Relaxed surfaces of BaZr2As2C (P4/mmm)

Miller indices refer to the conventional cell with roughly a = 4.4 Å, c = 6.8 Å. A slab's termination, or an adsorbate's site, needn't be the most stable one. Unless it was free, the lattice is the bulk crystal's, which may come from another functional.

A (001) slab with As2Ba2 beyond the crystal's formula (10 As, 6 Ba, 4 C and 8 Zr atoms), relaxed in r2SCAN:
28
Lattice="6.2895 0 0 0 6.2895 0 0 0 33.0097" pbc="T T F"
As 3.145 0 8.783
Ba 0 0 9.857
Ba 3.145 3.145 9.857
As 0 3.145 11.162
As 3.145 0 11.251
C 0 0 13.052
Zr 1.569 1.575 13.094
Zr 4.72 1.575 13.094
C 3.145 3.145 13.052
Zr 1.569 4.714 13.094
Zr 4.72 4.714 13.094
As 0 3.145 14.833
As 3.145 0 14.861
Ba 0 0 16.505
Ba 3.145 3.145 16.505
As 3.145 0 18.149
As 0 3.145 18.176
Zr 1.569 1.575 19.916
Zr 4.72 1.575 19.916
Zr 1.569 4.714 19.916
Zr 4.72 4.714 19.916
C 0 0 19.958
C 3.145 3.145 19.958
As 3.145 0 21.759
As 0 3.145 21.848
Ba 0 0 23.153
Ba 3.145 3.145 23.153
As 3.145 0 24.227

A (001) slab with Ba beyond the crystal's formula (4 As, 3 Ba, 2 C and 4 Zr atoms), relaxed in r2SCAN:
13
Lattice="4.4474 0 0 0 4.4474 0 0 0 29.6831" pbc="T T F"
Ba 0 0 8.364
As 2.224 2.224 9.382
C 0 0 11.145
Zr 2.224 0 11.386
Zr 0 2.224 11.386
As 2.224 2.224 13.143
Ba 0 0 14.842
As 2.224 2.224 16.54
Zr 2.224 0 18.297
Zr 0 2.224 18.297
C 0 0 18.538
As 2.224 2.224 20.301
Ba 0 0 21.32

A (001) slab (8 As, 4 Ba, 4 C and 8 Zr atoms), relaxed in r2SCAN:
24
Lattice="6.2895 0 0 0 6.2895 0 0 0 29.6831" pbc="T T F"
Ba 0 0 8.363
As 3.145 0 9.508
As 0 3.145 9.508
C 0 0 11.315
Zr 1.586 1.586 11.362
Zr 4.704 1.586 11.362
Zr 1.586 4.704 11.362
Zr 4.704 4.704 11.362
C 3.145 3.145 11.492
As 3.145 0 13.131
As 0 3.145 13.131
Ba 0 0 14.842
Ba 3.145 3.145 14.842
As 3.145 0 16.552
As 0 3.145 16.552
C 3.145 3.145 18.191
Zr 1.586 1.586 18.321
Zr 4.704 1.586 18.321
Zr 1.586 4.704 18.321
Zr 4.704 4.704 18.321
C 0 0 18.368
As 3.145 0 20.175
As 0 3.145 20.175
Ba 0 0 21.32
